Relaxed surfaces of La3IrO7 (Cmcm)

Miller indices refer to the conventional cell with roughly a = 11.2 Å, b = 7.4 Å, c = 7.6 Å. A slab's termination, or an adsorbate's site, needn't be the most stable one. Unless it was free, the lattice is the bulk crystal's, which may come from another functional.

A (101) slab with H2O added as an adsorbate (2 H, 12 Ir, 36 La and 85 O atoms, net moment 2 μB), relaxed in r2SCAN with the first 42 atoms held:
135
Lattice="14.8969 0 0 -7.4481 13.5905 0 0 0 25.0972" pbc="T T F"
O 0.424 3.758 6.77
O 7.854 3.766 6.783
O 4.881 8.32 7.161
O 13.449 1.638 7.252
O 5.969 1.664 7.265
O -2.203 8.434 7.367
O 7.617 11.628 7.437
O 3.49 4.78 7.53
O 10.945 4.757 7.532
O 9.882 8.014 7.539
O 2.079 8.202 7.5
O 0.141 11.568 7.545
O 1.336 1.292 7.73
O 8.736 1.282 7.721
La 1.44 5.629 7.971
La 8.903 5.618 7.989
Ir -0.004 2.583 8.125
Ir 7.414 2.596 8.134
La -0.089 9.305 8.128
La -5.286 12.525 8.109
La 2.106 12.609 8.081
La 3.814 2.589 8.174
La 11.366 2.593 8.155
Ir 3.571 9.189 8.19
Ir -3.824 9.25 8.231
La 7.24 9.44 8.188
La -2.387 6.235 8.381
La 5.07 6.176 8.405
La -1.381 13.087 8.424
La 6.096 13.058 8.422
O -2.735 10.836 8.638
O -1.446 3.883 8.707
O 5.986 3.896 8.723
O 5.102 10.591 8.679
O 11.362 0.215 8.848
O 7.215 7.052 8.797
O 3.907 0.26 8.873
O -0.218 6.964 8.919
O -5.349 10.296 9.021
O 2.336 10.365 9.099
O 1.265 3.593 9.273
O 8.67 3.603 9.306
O -0.665 1.518 9.75
O 6.768 1.506 9.73
O -3.021 8.272 9.741
O 4.433 8.358 9.797
O 2.612 6.168 10.006
O 9.728 6.285 10.227
O -6.245 12.936 10.166
O 1.37 13.023 10.235
O -0.324 9.54 10.409
O 3.997 2.682 10.5
O 11.434 2.67 10.481
O 7.165 9.47 10.531
O -2.469 5.783 10.797
O -1.418 12.698 10.781
O 6.006 12.773 10.835
O 5.236 5.967 10.851
La -1.336 3.618 11.096
La 6.149 3.566 11.125
La 7.545 7.162 11.247
La 5.063 10.345 11.18
La -2.387 10.355 11.163
Ir -0.023 0.435 11.297
La 3.881 0.426 11.348
Ir 7.461 0.43 11.312
La 11.117 0.413 11.327
Ir 3.698 7.217 11.272
Ir -3.755 7.25 11.3
La 2.364 4.063 11.408
La 9.81 4.068 11.429
La -0.094 7.266 11.36
La 8.795 10.817 11.514
La 1.269 10.886 11.503
O 2.142 8.453 11.682
O 1.363 1.689 11.757
O 8.878 1.739 11.843
O 9.895 8.662 11.834
O 0.293 4.988 12.055
O 3.435 11.73 12.081
O -3.995 11.775 12.133
O 7.753 4.867 12.21
O -2.254 8.164 12.292
O 6.068 1.419 12.371
O 13.578 1.526 12.399
O 4.726 8.28 12.573
O 2.974 6.043 12.732
O 10.376 6.191 12.805
O -6.785 12.918 12.802
O 0.723 12.959 12.896
O -1.083 10.78 13.196
O 5.14 4.067 13.49
O 7.575 7.486 13.499
O 5.976 10.916 13.452
O 11.049 0.533 13.787
O 3.541 0.681 13.753
O 10.547 3.439 13.773
O -1.917 4.34 13.771
O 0.237 7.395 13.847
O 2.388 3.772 13.852
O 1.513 10.544 13.899
O 8.677 10.543 13.961
La 2.462 8.262 14.102
La 8.905 1.349 14.203
La 1.33 1.363 14.214
Ir 11.32 5.211 14.203
Ir 3.854 5.241 14.31
La 0.395 5.015 14.437
La 9.699 8.104 14.439
Ir 7.401 11.966 14.426
La 12.712 2.024 14.504
La 7.418 5.21 14.533
Ir 0.054 11.827 14.466
La 3.656 11.774 14.452
La -3.979 11.877 14.495
La 5.367 1.826 14.553
La -1.497 8.802 14.592
La 6.059 8.802 14.757
O -1.314 13.11 14.824
O -2.744 6.71 14.923
O 6.27 13.379 14.855
O 7.348 2.853 15.031
O -3.566 9.698 14.974
O 9.622 5.737 15.077
O 5.238 6.251 15.083
O -0.114 2.823 15.19
O 3.939 9.612 15.194
O 2.518 6.104 15.337
O -5.936 12.846 15.356
O 1.438 12.779 15.379
O -0.446 10.67 15.801
O 6.804 10.932 16.018
O 7.893 7.896 16.134
H 7.473 11.052 16.701
H 8.049 7.914 17.081

A (101) slab (12 Ir, 36 La and 84 O atoms), relaxed in r2SCAN with the first 42 atoms held:
132
Lattice="14.8969 0 0 -7.4481 13.5905 0 0 0 25.0972" pbc="T T F"
O 0.424 3.758 6.77
O 7.854 3.766 6.783
O 4.881 8.32 7.161
O 13.449 1.638 7.252
O 5.969 1.664 7.265
O -2.203 8.434 7.367
O 7.617 11.628 7.437
O 3.49 4.78 7.53
O 10.945 4.757 7.532
O 9.882 8.014 7.539
O 2.079 8.202 7.5
O 0.141 11.568 7.545
O 1.336 1.292 7.73
O 8.736 1.282 7.721
La 1.44 5.629 7.971
La 8.903 5.618 7.989
Ir -0.004 2.583 8.125
Ir 7.414 2.596 8.134
La -0.089 9.305 8.128
La -5.286 12.525 8.109
La 2.106 12.609 8.081
La 3.814 2.589 8.174
La 11.366 2.593 8.155
Ir 3.571 9.189 8.19
Ir -3.824 9.25 8.231
La 7.24 9.44 8.188
La -2.387 6.235 8.381
La 5.07 6.176 8.405
La -1.381 13.087 8.424
La 6.096 13.058 8.422
O -2.735 10.836 8.638
O -1.446 3.883 8.707
O 5.986 3.896 8.723
O 5.102 10.591 8.679
O 11.362 0.215 8.848
O 7.215 7.052 8.797
O 3.907 0.26 8.873
O -0.218 6.964 8.919
O -5.349 10.296 9.021
O 2.336 10.365 9.099
O 1.265 3.593 9.273
O 8.67 3.603 9.306
O -0.669 1.509 9.725
O 6.767 1.505 9.728
O -3.02 8.287 9.748
O 4.435 8.357 9.792
O 2.645 6.154 9.999
O 9.743 6.266 10.218
O -6.167 12.959 10.208
O 1.366 13.018 10.235
O -0.33 9.526 10.425
O 4.005 2.685 10.496
O 11.449 2.667 10.496
O 7.16 9.444 10.526
O -2.421 5.805 10.8
O -1.417 12.679 10.775
O 5.975 12.72 10.804
O 5.271 5.989 10.855
La 6.149 3.548 11.113
La -1.296 3.564 11.075
La 5.062 10.363 11.14
La -2.394 10.382 11.156
Ir -0.012 0.421 11.31
La 3.763 0.427 11.334
Ir 7.446 0.421 11.306
La 11.199 0.389 11.311
Ir -3.748 7.229 11.285
Ir 3.709 7.205 11.263
La 7.539 7.179 11.256
La 2.36 4.035 11.416
La 9.812 4.036 11.425
La -0.144 7.249 11.36
La 1.277 10.882 11.484
La 8.733 10.868 11.536
O 2.144 8.432 11.67
O 1.447 1.705 11.797
O 8.842 1.757 11.834
O 9.836 8.621 11.805
O 0.284 4.977 12.08
O 3.439 11.716 12.117
O -4.008 11.761 12.137
O 7.756 4.898 12.18
O -2.309 8.183 12.328
O 6.047 1.408 12.363
O 13.568 1.491 12.411
O 4.753 8.274 12.577
O 2.993 6.032 12.732
O 10.391 6.139 12.784
O -6.796 12.905 12.896
O 0.711 12.928 12.876
O -1.148 10.81 13.243
O 6.175 10.826 13.332
O 5.153 4.069 13.463
O 7.623 7.492 13.661
O 3.53 0.622 13.804
O 11.024 0.56 13.755
O -1.983 4.293 13.795
O 0.231 7.376 13.84
O 10.412 3.496 13.853
O 2.412 3.785 13.88
O 1.457 10.509 13.887
O 8.844 10.523 13.952
La 2.438 8.255 14.061
La 1.327 1.341 14.17
La 8.865 1.332 14.179
La 9.84 8.155 14.223
Ir 3.887 5.248 14.316
Ir 11.288 5.219 14.258
La 0.385 4.995 14.437
La 5.337 1.834 14.534
La 12.712 1.971 14.512
La 7.48 5.131 14.476
La -3.995 11.841 14.489
Ir 0.047 11.833 14.466
La 3.611 11.826 14.464
Ir 7.413 11.843 14.512
La -1.444 8.824 14.628
La 5.975 8.808 14.66
O -1.253 13.164 14.845
O -2.702 6.693 14.924
O 6.106 13.16 14.875
O 7.333 2.837 15.041
O -3.507 9.684 15.017
O 9.6 5.91 15.126
O 5.311 6.201 15.111
O 3.929 9.643 15.134
O -0.13 2.794 15.162
O 2.555 6.125 15.331
O -6.049 12.793 15.393
O 1.48 12.762 15.354
O -0.443 10.705 15.831
O 6.948 10.702 15.876

A (101) slab with H added as an adsorbate (1 H, 12 Ir, 36 La and 84 O atoms, net moment 1 μB), relaxed in r2SCAN with the first 42 atoms held:
133
Lattice="14.8969 0 0 -7.4481 13.5905 0 0 0 25.0972" pbc="T T F"
O 0.424 3.758 6.77
O 7.854 3.766 6.783
O 4.881 8.32 7.161
O 13.449 1.638 7.252
O 5.969 1.664 7.265
O -2.203 8.434 7.367
O 7.617 11.628 7.437
O 3.49 4.78 7.53
O 10.945 4.757 7.532
O 9.882 8.014 7.539
O 2.079 8.202 7.5
O 0.141 11.568 7.545
O 1.336 1.292 7.73
O 8.736 1.282 7.721
La 1.44 5.629 7.971
La 8.903 5.618 7.989
Ir -0.004 2.583 8.125
Ir 7.414 2.596 8.134
La -0.089 9.305 8.128
La -5.286 12.525 8.109
La 2.106 12.609 8.081
La 3.814 2.589 8.174
La 11.366 2.593 8.155
Ir 3.571 9.189 8.19
Ir -3.824 9.25 8.231
La 7.24 9.44 8.188
La -2.387 6.235 8.381
La 5.07 6.176 8.405
La -1.381 13.087 8.424
La 6.096 13.058 8.422
O -2.735 10.836 8.638
O -1.446 3.883 8.707
O 5.986 3.896 8.723
O 5.102 10.591 8.679
O 11.362 0.215 8.848
O 7.215 7.052 8.797
O 3.907 0.26 8.873
O -0.218 6.964 8.919
O -5.349 10.296 9.021
O 2.336 10.365 9.099
O 1.265 3.593 9.273
O 8.67 3.603 9.306
O -0.667 1.487 9.72
O 6.769 1.496 9.724
O -3.03 8.296 9.757
O 4.443 8.342 9.826
O 2.59 6.151 10.047
O 9.743 6.265 10.219
O -6.11 12.983 10.23
O 1.374 13.012 10.239
O -0.342 9.521 10.432
O 3.988 2.677 10.488
O 11.441 2.654 10.493
O 7.16 9.441 10.529
O -2.419 5.825 10.785
O 5.258 5.979 10.84
O -1.418 12.669 10.777
O 6.017 12.687 10.794
La -1.295 3.534 11.088
La 6.157 3.553 11.111
La 5.058 10.358 11.129
La -2.404 10.378 11.159
Ir -0.006 0.414 11.317
La 3.74 0.433 11.32
Ir 7.442 0.415 11.303
La 11.169 0.391 11.303
Ir -3.75 7.221 11.286
La -0.119 7.246 11.333
Ir 3.697 7.185 11.271
La 7.503 7.173 11.254
La 9.836 4.049 11.428
La 2.387 4.054 11.478
La 1.28 10.875 11.469
La 8.721 10.888 11.526
O 2.144 8.449 11.654
O 1.413 1.737 11.84
O 8.856 1.752 11.825
O 9.813 8.618 11.786
O 0.267 4.982 12.081
O 3.438 11.714 12.138
O -4.005 11.76 12.15
O 7.789 4.917 12.184
O 6.067 1.407 12.37
O 13.536 1.43 12.4
O -2.344 8.159 12.379
O 4.761 8.268 12.587
O 2.952 6.051 12.82
O 10.437 6.156 12.82
O -6.785 12.933 12.916
O 0.686 12.898 12.865
O 5.078 4.007 13.231
O -1.204 10.798 13.269
O 6.228 10.81 13.311
O -2.138 4.11 13.488
O 7.616 7.451 13.712
O 3.517 0.634 13.808
O 10.956 0.589 13.761
O 0.237 7.393 13.809
O 1.426 10.501 13.886
O 8.874 10.546 13.947
O 10.121 3.686 13.953
O 2.363 3.826 13.967
La 2.448 8.263 14.017
La 8.77 1.312 14.163
La 1.331 1.374 14.2
La 9.813 8.241 14.18
Ir 3.944 5.148 14.329
Ir 11.314 5.222 14.302
La 0.163 5.016 14.389
La 12.698 1.917 14.496
La 5.263 1.974 14.493
La 7.727 5.098 14.49
Ir 0.006 11.83 14.466
La 3.55 11.835 14.473
La -3.943 11.857 14.483
Ir 7.432 11.852 14.51
La -1.425 8.81 14.64
La 5.976 8.837 14.635
O -1.278 13.165 14.835
O 6.09 13.137 14.874
O -3.486 9.657 15.042
O 7.293 2.858 15.053
O -2.288 6.288 15.066
O 3.927 9.646 15.14
O -0.201 2.824 15.157
O 5.339 5.89 15.254
O 9.773 6.093 15.25
O -6.039 12.801 15.399
O 1.446 12.76 15.355
O 2.52 6.194 15.493
O -0.47 10.693 15.834
O 6.97 10.688 15.861
H 2.832 6.148 16.401

A (101) slab with H added as an adsorbate (1 H, 12 Ir, 36 La and 84 O atoms, net moment 1 μB), relaxed in r2SCAN with the first 42 atoms held:
133
Lattice="14.8969 0 0 -7.4481 13.5905 0 0 0 25.0972" pbc="T T F"
O 0.424 3.758 6.77
O 7.854 3.766 6.783
O 4.881 8.32 7.161
O 13.449 1.638 7.252
O 5.969 1.664 7.265
O -2.203 8.434 7.367
O 7.617 11.628 7.437
O 3.49 4.78 7.53
O 10.945 4.757 7.532
O 9.882 8.014 7.539
O 2.079 8.202 7.5
O 0.141 11.568 7.545
O 1.336 1.292 7.73
O 8.736 1.282 7.721
La 1.44 5.629 7.971
La 8.903 5.618 7.989
Ir -0.004 2.583 8.125
Ir 7.414 2.596 8.134
La -0.089 9.305 8.128
La -5.286 12.525 8.109
La 2.106 12.609 8.081
La 3.814 2.589 8.174
La 11.366 2.593 8.155
Ir 3.571 9.189 8.19
Ir -3.824 9.25 8.231
La 7.24 9.44 8.188
La -2.387 6.235 8.381
La 5.07 6.176 8.405
La -1.381 13.087 8.424
La 6.096 13.058 8.422
O -2.735 10.836 8.638
O -1.446 3.883 8.707
O 5.986 3.896 8.723
O 5.102 10.591 8.679
O 11.362 0.215 8.848
O 7.215 7.052 8.797
O 3.907 0.26 8.873
O -0.218 6.964 8.919
O -5.349 10.296 9.021
O 2.336 10.365 9.099
O 1.265 3.593 9.273
O 8.67 3.603 9.306
O 6.766 1.509 9.726
O -3.023 8.29 9.747
O -0.627 1.508 9.76
O 4.427 8.365 9.798
O 2.655 6.149 9.99
O 9.745 6.262 10.21
O -6.116 12.965 10.203
O 1.348 13.016 10.224
O -0.347 9.534 10.422
O 3.997 2.693 10.49
O 11.451 2.677 10.49
O 7.153 9.441 10.528
O -2.419 5.817 10.797
O -1.421 12.684 10.777
O 5.971 12.715 10.779
O 5.27 6.004 10.859
La -1.302 3.584 11.099
La 6.141 3.554 11.113
La -2.407 10.393 11.156
La 5.055 10.376 11.152
Ir -0.034 0.433 11.317
La 3.706 0.433 11.307
Ir 7.439 0.425 11.304
La 11.209 0.401 11.327
Ir -3.753 7.231 11.281
Ir 3.696 7.21 11.263
La 7.537 7.181 11.252
La 2.356 4.04 11.429
La 9.806 4.035 11.422
La -0.159 7.261 11.361
La 1.262 10.891 11.475
La 8.734 10.879 11.487
O 2.122 8.427 11.665
O 1.403 1.733 11.824
O 8.858 1.75 11.831
O 9.822 8.62 11.786
O 0.291 5.001 12.068
O 3.407 11.728 12.108
O -4.025 11.777 12.13
O 7.755 4.897 12.183
O -2.332 8.186 12.336
O 6.066 1.426 12.37
O 13.494 1.518 12.439
O 4.712 8.288 12.59
O 2.979 6.038 12.736
O 10.388 6.146 12.777
O -6.961 12.94 12.879
O 0.678 12.931 12.882
O -1.191 10.813 13.249
O 5.132 4.084 13.449
O 6.051 10.85 13.373
O -1.998 4.356 13.701
O 7.597 7.498 13.658
O 11.013 0.555 13.783
O 3.504 0.664 13.756
O 0.209 7.385 13.843
O 10.406 3.516 13.876
O 2.391 3.797 13.894
O 1.425 10.517 13.886
O 8.851 10.513 13.877
La 2.417 8.258 14.063
La 8.843 1.333 14.174
La 1.305 1.371 14.198
La 9.81 8.19 14.205
Ir 3.872 5.259 14.324
Ir 11.264 5.258 14.275
La 0.363 5.016 14.43
La 5.315 1.851 14.515
La 12.637 2.09 14.47
La 7.464 5.143 14.478
Ir 0.006 11.839 14.467
La 3.56 11.807 14.454
Ir 7.476 11.805 14.486
La -3.937 11.875 14.485
La -1.467 8.832 14.64
La 5.949 8.846 14.641
O -1.327 13.149 14.839
O 7.317 2.845 15.035
O -2.706 6.693 14.975
O -3.528 9.69 15.02
O 9.581 5.943 15.134
O 5.296 6.191 15.128
O -0.176 2.824 15.177
O 3.89 9.641 15.17
O 6.082 13.239 15.18
O 2.539 6.136 15.336
O -5.955 12.837 15.341
O 1.426 12.773 15.361
O -0.476 10.711 15.836
O 7.007 10.722 15.87
H 6.345 13.241 16.111

A (101) slab with H added as an adsorbate (1 H, 12 Ir, 36 La and 84 O atoms, net moment 1 μB), relaxed in r2SCAN with the first 42 atoms held:
133
Lattice="14.8969 0 0 -7.4481 13.5905 0 0 0 25.0972" pbc="T T F"
O 0.424 3.758 6.77
O 7.854 3.766 6.783
O 4.881 8.32 7.161
O 13.449 1.638 7.252
O 5.969 1.664 7.265
O -2.203 8.434 7.367
O 7.617 11.628 7.437
O 3.49 4.78 7.53
O 10.945 4.757 7.532
O 9.882 8.014 7.539
O 2.079 8.202 7.5
O 0.141 11.568 7.545
O 1.336 1.292 7.73
O 8.736 1.282 7.721
La 1.44 5.629 7.971
La 8.903 5.618 7.989
Ir -0.004 2.583 8.125
Ir 7.414 2.596 8.134
La -0.089 9.305 8.128
La -5.286 12.525 8.109
La 2.106 12.609 8.081
La 3.814 2.589 8.174
La 11.366 2.593 8.155
Ir 3.571 9.189 8.19
Ir -3.824 9.25 8.231
La 7.24 9.44 8.188
La -2.387 6.235 8.381
La 5.07 6.176 8.405
La -1.381 13.087 8.424
La 6.096 13.058 8.422
O -2.735 10.836 8.638
O -1.446 3.883 8.707
O 5.986 3.896 8.723
O 5.102 10.591 8.679
O 11.362 0.215 8.848
O 7.215 7.052 8.797
O 3.907 0.26 8.873
O -0.218 6.964 8.919
O -5.349 10.296 9.021
O 2.336 10.365 9.099
O 1.265 3.593 9.273
O 8.67 3.603 9.306
O -0.673 1.518 9.728
O 6.805 1.515 9.764
O -3.022 8.295 9.751
O 4.432 8.371 9.797
O 2.68 6.141 9.974
O 9.757 6.262 10.22
O -6.268 12.938 10.151
O 1.421 13.01 10.22
O -0.357 9.536 10.446
O 4.011 2.708 10.483
O 11.441 2.669 10.5
O 7.141 9.444 10.522
O -2.405 5.837 10.813
O -1.422 12.67 10.753
O 5.926 12.755 10.824
O 5.283 6.006 10.856
La -1.301 3.567 11.076
La 6.145 3.578 11.128
La 5.057 10.377 11.144
Ir 3.706 7.205 11.25
La -2.43 10.424 11.152
Ir -0.026 0.426 11.312
Ir 7.429 0.425 11.298
La 11.116 0.39 11.289
Ir -3.759 7.247 11.289
La 7.551 7.189 11.259
La 3.805 0.456 11.362
La 2.357 4.038 11.41
La -0.206 7.246 11.371
La 1.326 10.852 11.394
La 9.806 4.027 11.458
La 8.702 10.885 11.524
O 2.124 8.414 11.631
O 1.485 1.669 11.793
O 9.812 8.623 11.804
O 8.826 1.753 11.87
O 0.287 4.974 12.069
O -4.081 11.79 12.067
O 7.764 4.924 12.179
O 3.413 11.682 12.186
O -2.336 8.232 12.346
O 5.971 1.452 12.354
O 13.63 1.532 12.447
O 4.717 8.287 12.575
O 2.983 6.042 12.724
O 10.383 6.153 12.79
O 0.642 12.87 12.759
O -6.826 12.912 12.905
O 6.155 10.829 13.334
O 5.173 4.142 13.444
O -1.648 11.035 13.466
O 11.028 0.619 13.717
O 7.588 7.512 13.676
O -1.966 4.325 13.799
O 0.176 7.34 13.845
O 0.92 10.294 13.772
O 3.557 0.591 13.859
O 10.432 3.525 13.866
O 2.453 3.799 13.881
O 8.841 10.532 13.942
La 2.359 8.281 14.015
La 1.339 1.324 14.171
La 8.824 1.258 14.219
La 9.82 8.16 14.246
Ir 11.296 5.248 14.261
Ir 3.892 5.295 14.316
La 0.391 4.997 14.434
La -3.947 11.779 14.442
Ir -0.027 11.906 14.368
La 5.314 1.935 14.517
La 12.715 2.014 14.503
La 7.496 5.143 14.484
Ir 7.416 11.836 14.516
La 3.836 11.928 14.494
La -1.456 8.9 14.592
La 5.905 8.787 14.653
O -2.698 6.725 14.91
O 6.075 13.152 14.888
O -0.962 13.44 14.899
O 7.355 2.864 15.029
O 9.602 5.927 15.137
O -3.555 9.633 15.129
O 3.834 9.683 15.075
O -0.106 2.792 15.163
O 5.308 6.205 15.156
O 1.641 12.616 15.197
O 2.553 6.174 15.317
O -6.075 12.779 15.403
O 6.908 10.682 15.859
O -0.553 10.865 16.009
H 0.155 11.036 16.641

A (101) slab (12 Ir, 36 La and 84 O atoms), relaxed in r2SCAN with the first 42 atoms held:
132
Lattice="14.8969 0 0 -7.4481 13.5905 0 0 0 25.0972" pbc="T T F"
O 0.424 3.758 6.77
O 7.854 3.766 6.783
O 4.881 8.32 7.161
O 13.449 1.638 7.252
O 5.969 1.664 7.265
O -2.203 8.434 7.367
O 7.617 11.628 7.437
O 3.49 4.78 7.53
O 10.945 4.757 7.532
O 9.882 8.014 7.539
O 2.079 8.202 7.5
O 0.141 11.568 7.545
O 1.336 1.292 7.73
O 8.736 1.282 7.721
La 1.44 5.629 7.971
La 8.903 5.618 7.989
Ir -0.004 2.583 8.125
Ir 7.414 2.596 8.134
La -0.089 9.305 8.128
La -5.286 12.525 8.109
La 2.106 12.609 8.081
La 3.814 2.589 8.174
La 11.366 2.593 8.155
Ir 3.571 9.189 8.19
Ir -3.824 9.25 8.231
La 7.24 9.44 8.188
La -2.387 6.235 8.381
La 5.07 6.176 8.405
La -1.381 13.087 8.424
La 6.096 13.058 8.422
O -2.735 10.836 8.638
O -1.446 3.883 8.707
O 5.986 3.896 8.723
O 5.102 10.591 8.679
O 11.362 0.215 8.848
O 7.215 7.052 8.797
O 3.907 0.26 8.873
O -0.218 6.964 8.919
O -5.349 10.296 9.021
O 2.336 10.365 9.099
O 1.265 3.593 9.273
O 8.67 3.603 9.306
O -0.675 1.516 9.728
O -3.016 8.296 9.747
O 6.813 1.515 9.763
O 4.434 8.364 9.793
O 2.675 6.142 9.979
O 9.76 6.266 10.219
O -6.258 12.943 10.16
O 1.425 13.005 10.224
O -0.355 9.54 10.444
O 4.007 2.704 10.483
O 11.44 2.668 10.497
O 7.142 9.447 10.524
O -1.434 12.679 10.747
O -2.403 5.838 10.812
O 5.93 12.746 10.82
O 5.283 6 10.854
La -1.299 3.566 11.074
La 6.143 3.573 11.13
La -2.43 10.423 11.135
La 5.051 10.372 11.137
Ir -0.031 0.426 11.313
Ir 7.427 0.419 11.298
La 11.122 0.392 11.29
Ir 3.709 7.204 11.253
La 7.546 7.188 11.257
Ir -3.755 7.25 11.286
La 3.805 0.456 11.362
La 2.357 4.041 11.413
La -0.198 7.246 11.371
La 1.319 10.858 11.415
La 9.807 4.03 11.454
La 8.705 10.885 11.523
O 2.133 8.414 11.639
O 1.464 1.679 11.799
O 9.818 8.629 11.799
O 8.832 1.737 11.865
O 0.288 4.972 12.067
O -4.075 11.783 12.076
O 7.763 4.922 12.176
O 3.422 11.687 12.194
O -2.326 8.242 12.337
O 5.968 1.452 12.354
O 13.597 1.522 12.436
O 4.737 8.281 12.568
O 2.987 6.044 12.729
O 10.383 6.153 12.781
O 0.594 12.851 12.77
O -6.826 12.911 12.905
O 6.136 10.841 13.343
O -1.598 11.096 13.443
O 5.174 4.135 13.451
O 11.005 0.6 13.75
O 7.602 7.513 13.67
O 10.45 3.528 13.835
O -1.958 4.336 13.809
O 0.177 7.322 13.848
O 0.905 10.245 13.759
O 3.552 0.594 13.855
O 2.45 3.794 13.884
O 8.832 10.53 13.946
La 2.354 8.284 14.026
La 8.791 1.24 14.196
La 1.334 1.328 14.176
La 9.834 8.158 14.237
Ir 3.893 5.289 14.318
Ir 11.305 5.254 14.252
La 0.398 4.996 14.44
La -3.958 11.792 14.448
La 5.32 1.918 14.528
La 12.699 2.021 14.499
La 7.5 5.141 14.479
Ir 7.419 11.838 14.518
Ir -0.049 11.859 14.454
La 3.905 11.913 14.482
La -1.432 8.908 14.588
La 5.914 8.773 14.651
O -2.706 6.741 14.905
O 6.084 13.167 14.887
O -0.957 13.468 14.916
O 7.371 2.865 15.012
O 9.607 5.923 15.126
O 5.312 6.214 15.144
O -3.538 9.649 15.087
O 3.852 9.684 15.062
O -0.119 2.786 15.158
O 1.594 12.544 15.166
O 2.557 6.167 15.322
O -6.07 12.777 15.405
O 6.895 10.692 15.861
O -0.597 10.881 15.894
